Relaxed structures from a DFT study of these cases:
- a 2-atom Mn cluster on bare TiN(100)
- a single Mn adatom on bare TiN(100)
- a 3-atom Mn cluster on bare TiN(100)
- a 4-atom Mn cluster on bare TiN(100)
- a 5-atom Mn cluster on bare TiN(100)
- a 6-atom Mn cluster on bare TiN(100)

They can include metastable forms and reference structures, such as a clean host or a free molecule. Learned potentials proposed many of the starting structures, and made any amorphous part.

A slab (Mn6N52Ti52, net moment 5.8 μB), relaxed in RPBE with the first 52 atoms held:
110
Lattice="10.77 0 0 0 10.77 0 0 0 24.9" pbc="T T F"
N 0 0 2
Ti 2.071 0.414 2
N 4.142 0.828 2
Ti 6.214 1.243 2
N 8.285 1.657 2
Ti 10.356 2.071 2
N 1.657 2.485 2
Ti 3.728 2.9 2
N 5.799 3.314 2
Ti 7.87 3.728 2
N 9.942 4.142 2
Ti 1.243 4.556 2
N 3.314 4.971 2
Ti 5.385 5.385 2
N 7.456 5.799 2
Ti 9.527 6.214 2
N 0.828 6.628 2
Ti 2.9 7.042 2
N 4.971 7.456 2
Ti 7.042 7.87 2
N 9.113 8.285 2
Ti 0.414 8.699 2
N 2.485 9.113 2
Ti 4.556 9.527 2
N 6.628 9.942 2
Ti 8.699 10.356 2
Ti 0 0 4.112
N 2.071 0.414 4.112
Ti 4.142 0.828 4.112
N 6.214 1.243 4.112
Ti 8.285 1.657 4.112
N 10.356 2.071 4.112
Ti 1.657 2.485 4.112
N 3.728 2.9 4.112
Ti 5.799 3.314 4.112
N 7.87 3.728 4.112
Ti 9.942 4.142 4.112
N 1.243 4.556 4.112
Ti 3.314 4.971 4.112
N 5.385 5.385 4.112
Ti 7.456 5.799 4.112
N 9.527 6.214 4.112
Ti 0.828 6.628 4.112
N 2.9 7.042 4.112
Ti 4.971 7.456 4.112
N 7.042 7.87 4.112
Ti 9.113 8.285 4.112
N 0.414 8.699 4.112
Ti 2.485 9.113 4.112
N 4.556 9.527 4.112
Ti 6.628 9.942 4.112
N 8.699 10.356 4.112
N 4.143 0.83 6.248
Ti 9.524 6.214 6.249
N 0 -0.001 6.292
Ti 2.081 0.417 6.326
Ti 6.205 1.242 6.324
N 8.286 1.656 6.288
Ti 10.362 2.069 6.253
N 1.654 2.486 6.304
Ti 3.728 2.905 6.311
N 5.801 3.314 6.29
Ti 7.862 3.729 6.257
N 9.94 4.142 6.268
Ti 1.251 4.553 6.256
N 3.313 4.972 6.294
Ti 5.378 5.379 6.324
N 7.455 5.799 6.289
N 0.828 6.628 6.268
Ti 2.908 7.045 6.26
N 4.971 7.453 6.311
Ti 7.032 7.87 6.262
N 9.114 8.284 6.269
Ti 0.423 8.705 6.26
N 2.485 9.111 6.3
Ti 4.558 9.523 6.335
N 6.629 9.939 6.299
Ti 8.692 10.354 6.26
Ti 4.142 0.834 8.308
Ti 8.333 1.666 8.317
Ti 9.931 4.152 8.293
Ti 7.508 5.819 8.324
Ti 0.802 6.622 8.293
Ti 9.131 8.275 8.294
Ti 10.731 10.754 8.323
Ti 1.585 2.52 8.393
N 3.714 2.917 8.371
Ti 5.864 3.331 8.386
Ti 3.239 5.006 8.384
Ti 4.981 7.443 8.381
Ti 2.429 9.046 8.379
Ti 6.708 9.902 8.38
N 2.051 0.411 8.467
N 6.242 1.246 8.483
N 10.345 2.076 8.476
N 7.894 3.732 8.461
N 1.214 4.566 8.462
N 5.403 5.399 8.496
N 9.528 6.213 8.472
N 2.868 7.036 8.458
N 7.072 7.867 8.454
N 0.399 8.685 8.468
N 4.562 9.5 8.476
N 8.719 10.346 8.477
Mn 3.756 2.84 10.315
Mn 2.522 0.478 10.393
Mn 5.777 1.12 10.417
Mn 4.523 9.7 10.437
Mn 5.15 5.119 10.477
Mn 4.058 1.248 12.211

A slab (Mn6N52Ti52, net moment 2.9 μB), relaxed in PBEsol with the first 52 atoms held:
110
Lattice="10.77 0 0 0 10.77 0 0 0 24.9" pbc="T T F"
N 0 0 2
Ti 2.071 0.414 2
N 4.142 0.828 2
Ti 6.214 1.243 2
N 8.285 1.657 2
Ti 10.356 2.071 2
N 1.657 2.485 2
Ti 3.728 2.9 2
N 5.799 3.314 2
Ti 7.87 3.728 2
N 9.942 4.142 2
Ti 1.243 4.556 2
N 3.314 4.971 2
Ti 5.385 5.385 2
N 7.456 5.799 2
Ti 9.527 6.214 2
N 0.828 6.628 2
Ti 2.9 7.042 2
N 4.971 7.456 2
Ti 7.042 7.87 2
N 9.113 8.285 2
Ti 0.414 8.699 2
N 2.485 9.113 2
Ti 4.556 9.527 2
N 6.628 9.942 2
Ti 8.699 10.356 2
Ti 0 0 4.112
N 2.071 0.414 4.112
Ti 4.142 0.828 4.112
N 6.214 1.243 4.112
Ti 8.285 1.657 4.112
N 10.356 2.071 4.112
Ti 1.657 2.485 4.112
N 3.728 2.9 4.112
Ti 5.799 3.314 4.112
N 7.87 3.728 4.112
Ti 9.942 4.142 4.112
N 1.243 4.556 4.112
Ti 3.314 4.971 4.112
N 5.385 5.385 4.112
Ti 7.456 5.799 4.112
N 9.527 6.214 4.112
Ti 0.828 6.628 4.112
N 2.9 7.042 4.112
Ti 4.971 7.456 4.112
N 7.042 7.87 4.112
Ti 9.113 8.285 4.112
N 0.414 8.699 4.112
Ti 2.485 9.113 4.112
N 4.556 9.527 4.112
Ti 6.628 9.942 4.112
N 8.699 10.356 4.112
N 4.144 0.826 6.163
Ti 6.215 1.237 6.235
N 8.292 1.655 6.226
Ti 10.362 2.067 6.187
N 1.648 2.489 6.232
Ti 3.728 2.912 6.221
N 5.807 3.317 6.21
Ti 7.868 3.732 6.189
N 9.941 4.144 6.211
Ti 1.247 4.557 6.187
N 3.31 4.98 6.234
N 7.454 5.798 6.231
Ti 9.518 6.216 6.192
N 0.825 6.631 6.216
Ti 2.909 7.047 6.202
Ti 7.029 7.863 6.206
N 9.112 8.282 6.217
Ti 0.422 8.706 6.2
N 2.484 9.111 6.242
N 6.631 9.932 6.241
Ti 8.691 10.348 6.195
N 10.768 10.769 6.232
Ti 2.075 0.416 6.25
Ti 5.376 5.377 6.275
N 4.969 7.45 6.259
Ti 4.558 9.521 6.269
Ti 4.139 0.849 8.165
Ti 8.345 1.664 8.211
N 3.711 2.908 8.211
Ti 5.894 3.303 8.244
Ti 9.932 4.15 8.19
Ti 7.502 5.811 8.222
Ti 0.8 6.627 8.196
Ti 9.128 8.273 8.199
Ti 10.731 10.755 8.22
N 2.05 0.428 8.348
N 6.255 1.245 8.314
Ti 1.584 2.526 8.267
N 7.904 3.725 8.334
N 1.212 4.57 8.342
Ti 3.214 5.007 8.268
Ti 4.976 7.435 8.268
Ti 2.422 9.054 8.274
Ti 6.719 9.906 8.277
N 10.352 2.079 8.356
N 9.523 6.212 8.352
N 2.865 7.038 8.358
N 7.064 7.861 8.36
N 0.399 8.689 8.358
N 4.561 9.504 8.386
N 8.719 10.345 8.36
N 5.397 5.375 8.479
Mn 3.918 2.795 10.026
Mn 5.701 1.185 10.137
Mn 2.62 0.567 10.18
Mn 4.515 9.972 10.197
Mn 5.038 4.753 10.293
Mn 4.104 1.435 11.843
